Relaxed point defects in CdGe3O7 (C2)

Each is one defect in a periodic cell, named by the atoms that it adds and removes. Nearby atoms may have rearranged, and its site needn't be the most stable one. Unless it was free, the lattice is the bulk crystal's, which may come from another functional.

One O vacancy (Cd8Ge24O55, charge +2), loosely relaxed in r2SCAN:
87
Lattice="4.7494 0 9.3225 6.756 8.2578 0.1224 -6.756 8.2578 -0.1224" pbc="T T T"
Ge -0.047 2.718 0.042
Cd 0.126 6.196 0.127
Cd 3.158 10.067 0.381
O -1.802 3.087 0.583
O -5.071 6.994 0.8
O -1.577 11.031 0.887
O 0.846 9.695 1.004
O 4.383 5.59 1.113
O -3.031 8.391 1.11
O 0.527 12.457 1.116
O 0.3 4.244 1.225
O 0.478 1.49 1.305
O -2.542 5.88 1.325
O 3.723 8.144 1.288
Ge -2.233 4.215 1.893
Ge -2.305 12.319 1.852
O -0.387 7.409 1.999
Ge 1.022 16.5 1.994
O 2.877 3.261 2.227
O 2.94 11.658 2.325
Ge -2.081 7.798 2.436
O 6.24 7.39 2.518
Ge 1.355 4.112 2.643
Ge 0.398 8.992 2.556
Ge 1.354 12.404 2.645
Ge 4.716 8.254 2.759
O 1.835 5.711 3.151
O -1.233 9.353 3.34
O -4.893 8.312 3.41
O 1.82 8.389 3.412
O -1.4 12.37 3.37
O -1.462 4.262 3.466
O 4.851 9.87 3.476
O 0.733 10.953 3.567
O 1.414 13.84 3.625
O 0.685 2.929 3.768
O -2.761 6.971 3.802
O 4.048 7.196 3.997
Ge 2.32 6.81 4.526
Cd 2.627 10.094 4.49
Cd 5.792 6.007 4.604
Ge -0.88 10.969 4.618
Ge 5.763 11.035 4.718
Ge 2.295 15.119 4.718
Cd 2.202 1.873 4.829
Cd -1.33 5.94 5.031
O 0.644 6.862 5.307
O 4.163 2.739 5.44
O 4.057 11.158 5.598
O 3.202 5.577 5.66
O 7.431 6.913 5.757
O 6.619 9.696 5.761
O 0.039 9.84 5.756
O 3.183 13.889 5.847
O 6.285 4.204 5.867
O 2.529 8.31 5.939
O 6.314 12.392 5.937
O 9.532 8.324 6.025
Ge 0.299 8.231 6.407
Ge 3.584 4.101 6.504
Ge 6.763 8.24 6.737
Ge 3.28 12.349 6.685
O -1.386 7.556 6.76
O 2.034 3.307 6.927
O 5.177 7.479 7.023
Ge -2.925 8.34 7.175
Ge 0.456 4.034 7.316
O 1.711 11.826 7.281
Ge 3.597 8.216 7.356
Ge 6.751 4.186 7.591
O 4.622 4.318 7.944
O 3.918 1.595 8.131
O 0.879 8.288 8.066
O 3.794 9.792 8.11
O 4.309 12.431 8.102
O 0.535 5.551 8.205
O 7.597 8.262 8.303
O 6.449 11.017 8.403
O 3.039 6.939 8.469
O 9.959 7.04 8.487
O 7.003 5.703 8.634
O 6.398 2.804 8.661
Cd 1.546 10.173 9.058
Ge 1.336 6.888 9.245
Ge 4.766 10.989 9.25
Cd 4.904 14.235 9.175
Ge 8.366 6.82 9.289

One Cd vacancy (Cd7Ge24O56, charge -2), loosely relaxed in r2SCAN:
87
Lattice="4.7494 0 9.3225 6.756 8.2578 0.1224 -6.756 8.2578 -0.1224" pbc="T T T"
Ge -3.374 6.848 -0.049
Ge -0.005 10.922 0.002
Cd -0.023 14.214 0.034
Cd 3.09 10.131 0.389
O -1.795 2.968 0.506
O -5.112 7.118 0.671
O 1.724 6.812 0.859
O -1.632 11.059 0.904
O 4.319 5.589 1.104
O -2.931 8.38 1.092
O 0.857 9.633 1.11
O 0.548 12.392 1.162
O 0.565 1.598 1.278
O 0.088 4.263 1.315
O -2.806 5.712 1.29
O 3.832 8.304 1.296
Ge -2.136 4.174 1.779
Ge -5.713 8.315 1.819
Ge 1.022 8.038 1.902
Ge -2.347 12.358 1.892
O 2.802 3.391 2.322
O 2.997 11.555 2.297
O -0.557 7.418 2.415
O 6.295 7.437 2.504
Ge -2.109 8.269 2.637
Ge 1.222 4.151 2.657
Ge 1.459 12.37 2.671
Ge 4.729 8.224 2.792
O -4.742 8.387 3.285
O -1.876 9.813 3.437
O -1.439 12.485 3.388
O -1.566 4.179 3.454
O 1.462 5.65 3.533
O 1.876 8.283 3.451
O 1.589 13.913 3.474
O 4.875 9.754 3.621
O 0.717 11.134 3.726
O 0.641 2.924 3.81
O 4.018 6.931 3.771
O -2.688 7.085 3.835
Cd -0.927 6.008 4.495
Ge -0.973 11.008 4.556
Cd 2.349 1.936 4.681
Ge 2.374 6.858 4.658
Cd 2.336 10.079 4.699
Ge 2.371 15.128 4.655
Cd 5.655 6.008 4.846
Ge 5.714 11.004 4.755
O 4.1 2.906 5.505
O 0.734 6.928 5.546
O 7.431 7.071 5.487
O 4.029 11.105 5.597
O -0.102 9.749 5.679
O 3.285 5.636 5.769
O 3.16 13.903 5.83
O 6.291 4.175 5.884
O 2.875 8.274 5.873
O 6.642 9.804 5.862
O 6.163 12.477 5.941
O 9.471 8.378 6.045
Ge 0.017 8.219 6.526
Ge 3.325 12.368 6.642
Ge 3.512 4.138 6.655
Ge 6.866 8.267 6.683
O -1.55 7.425 6.775
O 5.305 7.43 6.908
O 1.927 3.374 6.969
O 1.774 11.554 7.007
Ge 3.717 0.05 7.368
Ge 3.726 8.045 7.427
Ge 7.083 12.35 7.431
Ge 6.94 4.186 7.525
O 4.25 1.579 8.014
O 4.601 4.261 8.022
O 7.572 5.735 8.016
O 0.9 8.305 8.03
O 0.437 5.582 8.21
O 7.672 8.389 8.235
O 3.871 9.643 8.216
O 4.209 12.404 8.163
O 6.368 11.043 8.41
O 3.023 6.819 8.463
O 9.864 7.135 8.655
O 6.549 3.023 8.817
Cd 1.63 10.127 8.958
Ge 4.748 2.828 9.309
Ge 8.122 6.863 9.37

One Cd vacancy (Cd7Ge24O56, charge -1, atomic moments summing to 0.9 μB), loosely relaxed in r2SCAN:
87
Lattice="4.7494 0 9.3225 6.756 8.2578 0.1224 -6.756 8.2578 -0.1224" pbc="T T T"
Ge -3.393 6.86 -0.059
Ge -0.005 10.939 0.001
Cd -0.029 14.223 0.038
Cd 3.096 10.135 0.37
O -1.785 2.945 0.527
O -5.106 7.097 0.701
O 1.751 6.803 0.908
O -1.63 11.061 0.905
O 4.325 5.603 1.115
O -2.927 8.367 1.084
O 0.872 9.643 1.103
O -2.737 5.708 1.243
O 0.531 12.402 1.168
O 0.578 1.587 1.265
O 0.095 4.249 1.312
O 3.824 8.305 1.296
Ge -2.133 4.152 1.791
Ge 1.017 8.061 1.911
Ge -2.34 12.361 1.891
Ge 1.04 0.057 1.957
O 2.804 3.399 2.31
O 2.987 11.582 2.287
O -0.558 7.418 2.396
O 6.288 7.441 2.504
Ge -2.11 8.269 2.632
Ge 1.226 4.15 2.659
Ge 1.437 12.375 2.677
Ge 4.726 8.233 2.793
O -4.747 8.388 3.296
O -1.54 4.183 3.449
O -1.873 9.811 3.428
O -1.441 12.483 3.393
O 1.458 5.655 3.528
O 1.875 8.286 3.458
O 1.585 13.919 3.471
O 4.87 9.765 3.616
O 0.716 11.135 3.734
O 0.646 2.915 3.805
O 4.018 6.944 3.781
O -2.696 7.063 3.806
Cd -0.937 6.013 4.51
Ge -0.98 11.003 4.555
Cd 2.35 1.934 4.683
Ge 2.375 6.855 4.658
Cd 2.344 10.084 4.696
Ge 2.371 15.124 4.655
Cd 5.665 6.012 4.832
Ge 5.721 11.002 4.757
O 4.098 2.888 5.516
O 0.737 6.924 5.547
O 7.439 7.049 5.513
O 4.035 11.104 5.595
O -0.096 9.751 5.676
O 3.288 5.633 5.76
O 3.168 13.903 5.829
O 6.262 4.176 5.892
O 2.864 8.276 5.88
O 6.64 9.799 5.868
O 6.165 12.476 5.939
O 9.477 8.375 6.036
Ge 0.022 8.224 6.52
Ge 3.512 4.136 6.648
Ge 3.337 12.37 6.642
Ge 6.865 8.263 6.686
O -1.543 7.426 6.773
O 5.304 7.426 6.921
O 1.926 3.384 6.978
O 1.781 11.564 7.007
Ge 3.72 0.046 7.355
Ge 3.736 8.07 7.421
Ge 7.082 12.357 7.432
Ge 6.942 4.171 7.516
O 4.231 1.566 8.03
O 4.592 4.254 8.025
O 0.893 8.309 8.035
O 7.518 5.728 8.052
O 0.433 5.598 8.201
O 7.664 8.375 8.242
O 3.868 9.654 8.219
O 4.215 12.413 8.164
O 2.992 6.816 8.416
O 6.369 11.056 8.415
O 9.859 7.121 8.634
O 6.538 3 8.791
Cd 1.624 10.135 8.974
Ge 4.748 2.819 9.304
Ge 8.134 6.864 9.369

One Ge vacancy (Cd8Ge23O56, charge -4), loosely relaxed in r2SCAN:
87
Lattice="4.7494 0 9.3225 6.756 8.2578 0.1224 -6.756 8.2578 -0.1224" pbc="T T T"
Ge -3.396 6.837 -0.007
Cd -3.644 10.064 0.134
Cd 0.169 6.763 0.544
O -1.813 2.784 0.643
O -5.12 7.127 0.739
O -1.813 11.095 0.687
O 0.358 9.461 0.884
Cd 2.481 9.644 0.887
O 2.135 6.315 1.042
O 0.818 1.569 1.09
O 4.682 5.628 1.084
O -2.806 5.585 1.196
O -2.886 8.289 1.179
O 4.09 8.262 1.158
O 0.425 12.371 1.188
O 0.147 4.322 1.259
Ge -2.299 4.019 1.794
Ge -2.259 12.383 1.803
Ge 7.661 8.316 2.129
O 2.85 3.472 2.216
O 2.852 11.485 2.355
Ge 1.297 4.257 2.593
O -0.468 7.261 2.567
O 6.174 7.506 2.604
Ge -1.905 8.217 2.663
Ge 1.307 12.337 2.691
Ge 4.396 8.161 2.894
O 2.522 8.333 3.331
O -4.865 8.393 3.344
O -1.383 12.408 3.317
O -1.588 4.168 3.397
O -1.884 9.785 3.471
O 1.52 13.875 3.529
O 4.951 9.716 3.584
O 0.639 2.919 3.651
O 1.502 5.519 3.768
O -2.726 7.063 3.778
O 0.674 11.103 3.815
O 4.136 6.657 3.874
Cd -0.899 5.998 4.484
Cd 6.058 6.008 4.477
Ge 2.435 6.9 4.61
Cd 2.391 10.085 4.634
Ge -1.052 11.016 4.582
Ge 5.745 10.991 4.67
Ge 2.413 15.19 4.686
Cd 2.221 1.962 4.76
O 0.706 7.274 5.278
O 3.991 3.048 5.408
O 4.089 11.125 5.511
O 7.508 7.057 5.638
O 2.916 8.308 5.831
O 6.669 9.772 5.837
O 3.248 13.905 5.768
O 6.124 4.273 5.905
O -0.289 9.901 5.87
O 6.231 12.451 5.915
O 2.987 5.794 6.035
O 9.584 8.42 6.008
Ge 0.056 8.316 6.528
Ge 3.425 4.223 6.631
Ge 3.371 12.357 6.568
O 1.806 11.51 6.724
O -1.468 7.463 6.83
Ge 6.833 8.272 6.762
O 1.898 3.314 6.91
O 5.284 7.469 7.136
Ge 3.77 0.086 7.362
Ge 7.099 4.16 7.371
Ge 3.651 8.159 7.399
Ge 7.082 12.271 7.467
O 7.82 5.622 7.949
O 3.726 9.822 7.923
O 4.221 1.643 7.971
O 0.991 8.319 8.028
O 4.297 4.347 8.133
O 0.471 5.602 8.146
O 4.263 12.408 8.078
O 7.663 8.32 8.296
O 9.941 7.065 8.515
O 6.396 11.027 8.517
O 6.446 3.12 8.643
O 3.096 6.956 8.597
Ge 4.609 10.84 9.198
Ge 4.655 2.888 9.268
Cd 4.83 14.194 9.262
Ge 8.288 6.761 9.376

One Ge vacancy (Cd8Ge23O56, charge -3, atomic moments summing to 0.9 μB), loosely relaxed in r2SCAN:
87
Lattice="4.7494 0 9.3225 6.756 8.2578 0.1224 -6.756 8.2578 -0.1224" pbc="T T T"
Ge -3.376 6.844 0.003
O -1.878 2.83 0.599
Cd 0.257 7.432 0.597
Cd 2.823 9.948 0.631
O -5.126 7.17 0.682
O -1.709 11.063 0.811
O 2.077 6.309 0.888
O 0.644 9.587 0.919
O 0.715 1.576 1.143
O 4.617 5.601 1.054
O 4.084 8.234 1.146
O -2.872 5.603 1.247
O -2.932 8.325 1.187
O 0.524 12.384 1.154
O 0.055 4.266 1.298
Ge -2.221 4.082 1.805
Ge -2.296 12.375 1.829
Ge 7.665 8.314 2.118
O 2.812 3.46 2.177
O 2.91 11.514 2.404
Ge 1.225 4.148 2.617
O -0.534 7.326 2.574
O 6.175 7.486 2.592
Ge -2.023 8.206 2.712
Ge 1.337 12.319 2.695
Ge 4.406 8.102 2.89
O 2.513 8.207 3.259
O -1.345 12.394 3.297
O -1.589 4.136 3.445
O -4.877 8.353 3.351
O -1.95 9.765 3.531
O 1.491 13.874 3.523
O 4.875 9.683 3.605
O 0.622 2.848 3.702
O 1.494 5.513 3.67
O -2.754 6.99 3.805
O 0.694 11.082 3.823
O 4.145 6.591 3.866
Cd -0.862 5.991 4.439
Cd 2.49 10.05 4.437
Cd 6.071 5.991 4.475
Ge 2.439 6.859 4.595
Ge -1.044 11.009 4.581
Ge 5.717 10.954 4.71
Ge 2.374 15.141 4.696
Cd 2.27 1.928 4.754
O 0.719 7.266 5.243
O 3.993 3.095 5.379
O 4.058 11.066 5.577
O 7.491 7.019 5.691
O 2.946 8.322 5.774
O 6.647 9.741 5.833
O 3.133 13.849 5.814
O 6.16 4.259 5.893
O -0.333 9.902 5.9
O 6.208 12.46 5.895
O 9.59 8.381 5.991
O 2.957 5.804 6.057
Ge 0.083 8.312 6.494
Ge 3.437 4.228 6.635
Ge 3.337 12.314 6.608
O -1.428 7.441 6.838
Ge 6.798 8.258 6.77
O 1.907 3.325 6.898
O 1.77 11.541 6.956
O 5.256 7.508 7.221
Ge -2.953 8.311 7.198
Ge 6.984 4.14 7.436
Ge 3.575 8.138 7.385
Ge 7.105 12.331 7.415
O 4.129 1.604 7.999
O 1.077 8.302 7.956
O 4.379 4.29 8.095
O 0.497 5.628 8.135
O 7.474 5.687 8.116
O 3.694 9.753 8.083
O 4.239 12.396 8.113
O 7.691 8.331 8.282
O 9.946 6.991 8.431
O 6.398 11.059 8.407
O 3.12 6.948 8.645
O 6.433 3.04 8.703
Cd 1.329 10.095 9.249
Ge 4.679 10.882 9.235
Ge 4.641 2.838 9.282
Ge 8.365 6.83 9.338
Cd 4.854 14.188 9.258

One interstitial O atom (Cd8Ge24O57, charge -2), loosely relaxed in r2SCAN:
89
Lattice="4.7494 0 9.3225 6.756 8.2578 0.1224 -6.756 8.2578 -0.1224" pbc="T T T"
Ge 3.298 6.851 0.093
Cd -3.48 10.157 0.085
O -5.002 6.948 0.747
O -1.649 11.114 0.743
O -1.66 2.83 0.799
O -2.441 5.538 0.83
O 0.957 1.523 1.146
O 4.396 5.668 1.107
O -2.864 8.322 1.092
O 0.457 4.18 1.189
O 1.782 6.756 1.224
O 3.821 8.343 1.218
O 0.808 9.767 1.186
O 0.386 12.505 1.19
Ge -2.295 4.116 1.847
Ge -5.658 8.217 1.805
Ge -2.228 12.4 1.839
Ge 1.112 8.239 1.972
O 2.913 3.419 2.224
O -0.452 7.47 2.385
O 6.264 7.458 2.351
O 2.887 11.664 2.398
Ge -2.053 8.211 2.644
Ge 1.341 4.118 2.713
Ge 4.684 8.245 2.739
Ge 1.3 12.387 2.684
O -1.359 4.192 3.34
O -2.757 6.705 3.311
O -4.799 8.312 3.329
O -1.886 9.797 3.376
O 4.992 9.798 3.439
O -1.467 12.505 3.412
O 1.997 8.373 3.486
O 1.406 13.892 3.579
O 1.515 5.555 3.699
O 0.618 11.109 3.726
O 0.733 2.84 3.791
O 4.081 6.959 3.806
Cd -1.047 6.027 4.58
Ge -1.053 10.999 4.565
Ge 2.515 15.068 4.584
Cd 5.914 6.124 4.738
Ge 2.388 6.894 4.678
Ge 5.756 10.951 4.671
Cd 2.308 1.771 4.832
Cd 2.156 10.144 4.86
O -3.16 8.116 5.299
O 4.044 11.073 5.43
O 4.046 2.904 5.514
O 0.636 7.08 5.456
O 7.728 6.988 5.744
O -0.203 9.753 5.726
O 3.42 13.813 5.656
O 6.438 9.728 5.828
O 6.206 4.216 5.884
O 3.27 5.754 5.857
O 2.843 8.336 5.857
O 6.115 12.455 5.931
Ge 3.46 4.193 6.595
Ge -0.037 8.234 6.64
Ge 3.543 12.332 6.565
O 5.37 7.433 6.71
Ge 7.032 8.322 6.756
O 1.868 3.507 6.928
O 1.914 11.642 6.909
O 8.663 9.185 6.997
O -1.543 7.495 7.214
Ge 3.889 8.245 7.269
Ge 10.286 8.323 7.328
Ge 7.072 4.096 7.403
Ge 7.042 12.466 7.427
O 0.566 5.794 7.975
O 1.01 8.387 8.049
O 4.102 9.808 8.047
O 4.357 4.209 8.1
O 4.378 12.483 8.099
O 4 1.473 8.218
O 6.43 2.804 8.428
O 7.157 5.536 8.38
O 9.587 7.013 8.366
O 3.204 7.092 8.441
O 7.021 8.158 8.546
O 6.534 11.228 8.601
Cd 8.328 10.045 9.072
Ge 1.449 6.896 9.198
Ge 4.772 2.717 9.306
Cd 4.883 6.024 9.275
Ge 4.813 10.985 9.298
Cd 4.625 14.395 9.272

One interstitial O atom (Cd8Ge24O57, charge -1, atomic moments summing to 0.9 μB), loosely relaxed in r2SCAN:
89
Lattice="4.7494 0 9.3225 6.756 8.2578 0.1224 -6.756 8.2578 -0.1224" pbc="T T T"
Ge 3.33 6.832 0.104
Cd -3.493 10.159 0.086
O -5.013 6.955 0.743
O -1.649 11.095 0.743
O -1.649 2.845 0.804
O -2.455 5.577 0.901
O 4.376 5.651 1.132
O 1.76 6.824 1.137
O -2.89 8.325 1.105
O 0.962 1.532 1.152
O 0.473 4.19 1.185
O 3.843 8.334 1.203
O 0.829 9.773 1.158
O 0.38 12.489 1.19
Ge -5.666 8.223 1.807
Ge -2.227 12.373 1.845
Ge -2.309 4.114 1.853
Ge 1.113 8.264 1.975
O 2.917 3.39 2.243
O 6.261 7.457 2.348
O -0.447 7.484 2.374
O 2.884 11.631 2.378
Ge -2.038 8.238 2.63
Ge 1.356 4.126 2.703
Ge 4.687 8.251 2.738
Ge 1.299 12.354 2.676
O -1.378 4.201 3.343
O -4.83 8.301 3.347
O -2.725 6.788 3.416
O -1.899 9.796 3.406
O 4.987 9.806 3.438
O -1.468 12.488 3.416
O 2.02 8.38 3.474
O 1.529 5.596 3.636
O 1.422 13.871 3.552
O 0.617 11.09 3.725
O 0.72 2.868 3.783
O 4.089 6.969 3.809
Cd -0.988 6.017 4.553
Ge -1.048 10.995 4.579
Ge 2.469 15.047 4.57
Cd 5.884 6.091 4.717
Ge 2.402 6.895 4.67
Ge 5.746 10.966 4.662
Cd 2.293 1.817 4.799
Cd 2.17 10.15 4.86
O -3.309 8.196 5.361
O 4.047 11.09 5.435
O 4.051 2.882 5.535
O 0.666 7.07 5.451
O 7.684 6.951 5.726
O -0.193 9.75 5.727
O 3.409 13.857 5.673
O 3.268 5.733 5.84
O 6.486 9.727 5.791
O 6.2 4.213 5.89
O 2.846 8.336 5.854
O 6.121 12.455 5.924
Ge 3.457 4.181 6.597
Ge -0.002 8.233 6.623
Ge 3.54 12.358 6.562
Ge 6.973 8.286 6.696
O 5.343 7.42 6.766
O 1.867 3.463 6.914
O 1.916 11.658 6.9
O 8.676 9.09 6.995
O -1.52 7.462 7.136
Ge 3.852 8.247 7.289
Ge 7.08 4.114 7.404
Ge 10.346 8.285 7.407
Ge 7.049 12.457 7.418
O 0.581 5.774 7.985
O 4.108 9.808 8.039
O 4.336 4.204 8.112
O 1.001 8.384 8.056
O 4.377 12.484 8.097
O 3.991 1.457 8.255
O 6.429 2.82 8.425
O 7.165 5.571 8.361
O 9.626 6.97 8.39
O 3.174 7.084 8.449
O 7.136 8.225 8.489
O 6.531 11.219 8.584
Cd 8.329 10.081 9.106
Ge 1.434 6.892 9.208
Ge 4.783 2.73 9.317
Cd 4.836 6.017 9.297
Ge 4.808 10.985 9.286
Cd 4.647 14.361 9.302

One interstitial Cd atom (Cd9Ge24O56, charge +2), loosely relaxed in r2SCAN:
89
Lattice="4.7494 0 9.3225 6.756 8.2578 0.1224 -6.756 8.2578 -0.1224" pbc="T T T"
Ge -3.39 6.864 -0.055
Cd -3.422 10.165 -0.03
Ge -0.07 2.773 0.064
Ge 3.365 6.866 0.068
Cd 3.346 10.142 0.092
Cd -0.193 14.302 0.246
O -5.108 7.033 0.664
O -1.632 11.128 0.747
O -1.724 2.886 0.895
O 1.713 6.985 0.937
O 0.953 9.847 1.08
O 0.806 1.564 1.227
O 4.263 5.642 1.205
O -2.637 5.685 1.183
O 3.876 8.322 1.248
O -3.098 8.353 1.192
O 0.458 12.464 1.197
O 0.398 4.272 1.257
Ge -5.584 8.275 1.842
Ge 1.003 8.315 1.878
Ge -2.247 12.346 1.872
Ge 4.328 12.385 2.046
O -0.636 7.617 2.057
O 2.976 3.199 2.25
O 2.802 11.551 2.405
O 6.348 7.495 2.521
Ge 1.439 3.939 2.634
Ge -2.232 8.299 2.719
Ge 4.758 8.252 2.758
Ge 1.25 12.392 2.76
O -4.617 8.354 3.338
Cd -0.402 5.988 3.431
O -1.696 9.818 3.353
O -1.35 12.495 3.366
O -1.602 4.218 3.488
O 1.718 5.481 3.506
O 1.781 8.259 3.451
O 1.551 13.975 3.451
O 4.844 9.793 3.6
O 0.632 2.815 3.726
O -2.568 6.947 3.873
O 4.033 7.066 3.867
O 0.717 11.174 3.931
Cd 2.581 10.094 4.365
Ge -1.021 10.989 4.601
Cd 5.722 6.043 4.747
Ge 2.362 6.848 4.666
Ge 5.734 11.01 4.731
Ge 2.36 15.101 4.678
Cd 2.129 1.835 4.972
O 4.002 2.903 5.406
O 0.537 6.952 5.367
O 7.435 7.079 5.576
O 4.078 11.078 5.608
O -0.44 4.223 5.731
O -0.332 9.823 5.845
O 2.986 13.734 5.844
O 3.186 5.712 5.877
Cd -1.654 5.979 5.877
O 2.607 8.353 5.864
O 6.626 9.801 5.869
O 6.055 4.236 5.975
O 9.686 8.26 6.014
Ge 0.189 8.314 6.504
Ge 3.477 4.128 6.576
Ge 6.719 8.256 6.706
Ge 3.268 12.186 6.711
O 1.918 3.293 6.918
O 5.132 7.494 6.943
O 1.732 11.446 7.088
O -1.404 7.649 7.177
Ge 0.4 4.126 7.293
Ge 3.547 8.278 7.376
Ge 6.965 4.091 7.463
Ge 10.457 8.33 7.59
O 0.595 5.691 8.026
O 1.085 8.366 8.014
O 3.937 9.83 8.089
O 4.317 12.536 8.078
O 4.24 4.214 8.151
O 7.219 5.645 8.248
O 7.611 8.327 8.21
O 3.754 1.606 8.252
O 3.076 7.028 8.546
O 9.769 6.984 8.522
O 6.443 11.159 8.457
O 6.334 2.874 8.577
Cd 4.909 6.043 9.108
Ge 4.78 11.026 9.274

One interstitial Ge atom (Cd8Ge25O56, charge +4), loosely relaxed in r2SCAN:
89
Lattice="4.7494 0 9.3225 6.756 8.2578 0.1224 -6.756 8.2578 -0.1224" pbc="T T T"
Ge 0.06 2.841 0.038
Ge -3.402 6.752 0.023
Ge -0.023 11.05 0.04
Cd -0.311 5.99 0.333
Cd -3.64 10.083 0.265
Ge 3.321 6.724 0.418
O -5.088 7.166 0.616
O -1.763 11.146 0.638
O 1.57 7.089 0.692
O -1.641 2.904 0.8
O -2.79 8.247 1.093
O 0.328 12.515 1.149
O 0.613 4.226 1.181
O -2.579 5.624 1.222
O 0.903 1.642 1.253
O 0.681 9.876 1.292
O 3.654 8.329 1.363
O 4.006 5.569 1.534
Ge -5.727 8.296 1.814
Ge 1.034 8.29 1.918
Ge -2.225 12.246 1.957
Ge 4.283 12.261 2.013
O 2.753 11.406 2.225
O -0.505 7.417 2.291
O 6.252 7.493 2.421
O 2.993 3.154 2.483
Ge 1.222 12.249 2.636
Ge 1.463 4.007 2.699
Ge -2.04 8.292 2.67
Ge 4.72 8.298 2.779
O -4.663 8.328 3.23
O 1.769 13.825 3.171
O -1.691 9.879 3.298
O -1.63 4.226 3.413
O 1.574 5.63 3.362
O -1.342 12.517 3.448
O 1.774 8.248 3.5
O 4.845 9.902 3.46
O 0.632 2.914 3.797
O -2.573 7.096 3.902
O 4.077 7.169 3.977
O 0.756 11.154 3.957
Cd -0.695 5.989 4.249
Cd 2.629 10.083 4.323
Ge 2.432 14.982 4.299
Ge 2.392 6.754 4.569
Ge -0.985 11.05 4.552
Ge 5.684 11.101 4.677
Cd 1.926 1.676 4.994
Cd 5.665 6.204 5.112
O 7.738 7.027 5.499
O 3.345 5.479 5.611
O 0.826 6.668 5.585
O 4.041 11.124 5.556
O 4.093 2.604 5.688
O 6.428 9.783 5.733
O -0.545 9.57 5.784
O 2.453 8.403 5.868
O 6.148 12.523 5.898
O 6.115 4.198 5.961
O 3.001 13.997 5.99
O 9.757 8.404 6.278
Ge 0.438 8.141 6.498
Ge 3.475 4.072 6.636
Ge -2.203 9.106 6.632
Ge 3.397 12.354 6.623
O 4.979 7.619 6.865
O 1.868 3.308 6.955
O -1.242 7.616 7.044
O 1.87 11.528 6.958
Ge 8.622 7.092 7.078
Ge 5.94 9.109 7.279
Ge 0.345 12.355 7.291
Ge 3.3 8.145 7.415
Ge 7.019 12.332 7.399
O 7.489 8.403 7.879
O 7.497 5.741 8.046
O 1.281 8.403 8.046
O 4.339 4.261 8.142
O 4.283 9.573 8.127
O 4.376 12.458 8.08
O 4.072 1.522 8.301
O 0.395 5.481 8.3
O 2.913 6.672 8.328
O 6.4 10.863 8.347
O 6.453 2.872 8.483
O 9.511 7.036 8.654
Cd 4.826 14.466 8.924
Cd 8.575 9.93 9.035

One interstitial Ge atom (Cd8Ge25O56, charge +2), loosely relaxed in r2SCAN:
89
Lattice="4.7494 0 9.3225 6.756 8.2578 0.1224 -6.756 8.2578 -0.1224" pbc="T T T"
Ge -3.431 6.831 -0.009
Ge 0.051 10.927 0.03
Ge 0.042 2.875 0.051
Cd -3.505 10.11 0.075
Cd -0.313 6.057 0.269
Ge 3.433 6.721 0.406
O 1.655 6.992 0.653
O -1.682 2.893 0.812
O -1.661 10.963 0.836
O -5.073 6.943 0.872
O -2.556 5.594 1.081
O -2.872 8.28 1.12
O 0.931 1.669 1.196
O 0.442 4.264 1.246
O 0.365 12.442 1.157
O 0.827 9.806 1.276
O 3.593 8.351 1.387
O 4.241 5.578 1.484
Ge 0.948 0.06 1.828
Ge 1.169 8.218 1.894
Ge -2.263 12.204 1.922
Ge 4.395 12.334 2.07
O -0.42 7.403 2.229
O 6.146 7.533 2.264
O 2.906 3.192 2.369
O 2.839 11.596 2.517
Ge -1.961 8.207 2.606
Ge 1.437 4.164 2.675
Ge 1.182 12.216 2.67
Ge 4.702 8.406 2.781
O 1.908 5.77 3.131
O 1.776 0.12 3.396
O 5.016 9.993 3.422
O -1.476 4.338 3.453
O 1.839 8.305 3.519
O -1.469 12.357 3.472
O 1.145 13.788 3.504
O -2.763 6.921 3.595
O -1.922 9.663 3.588
O 0.769 3.153 3.935
O 0.663 10.979 3.856
O 4.128 7.356 4.096
Ge 2.228 15.049 4.175
Ge 2.396 6.783 4.534
Cd 2.577 10.113 4.455
Ge -0.996 10.954 4.6
Cd 2.322 1.842 4.661
Cd 5.705 5.989 4.7
Ge 5.79 11.156 4.687
Cd -1.288 6.072 4.919
O 0.77 6.678 5.406
O 4.119 11.067 5.537
O 3.348 5.493 5.555
O 7.608 7.063 5.702
O 6.678 9.84 5.675
O 4.121 2.639 5.768
O 6.15 4.181 5.93
O -0.493 9.596 5.923
O 2.379 8.41 6.023
O 6.09 12.476 6.042
O 3.121 13.894 6.043
O 3.058 0.12 6.063
Ge 0.455 8.056 6.505
Ge 3.471 4.138 6.649
Ge 6.553 8.38 6.568
Ge -2.185 9.085 6.652
Ge 3.434 12.206 6.693
O -1.325 7.473 6.841
O 5.063 7.475 6.8
O 1.841 11.423 6.839
O 1.903 3.347 6.988
Ge 8.937 6.982 7.107
Ge 0.385 12.37 7.252
Ge 3.54 8.247 7.389
Ge 7.066 12.329 7.493
O 7.715 8.278 7.902
O 7.753 5.668 8.052
O 4.041 9.718 8.149
O 4.34 4.307 8.153
O 0.412 5.633 8.163
O 0.827 8.303 8.201
O 4.264 12.384 8.209
O 4.103 1.521 8.317
O 2.919 6.874 8.316
O 6.503 11.014 8.543
O 6.487 3.044 8.589
O 9.712 7.054 8.737
Cd 8.468 9.991 9.041
Cd 4.895 14.345 9.025
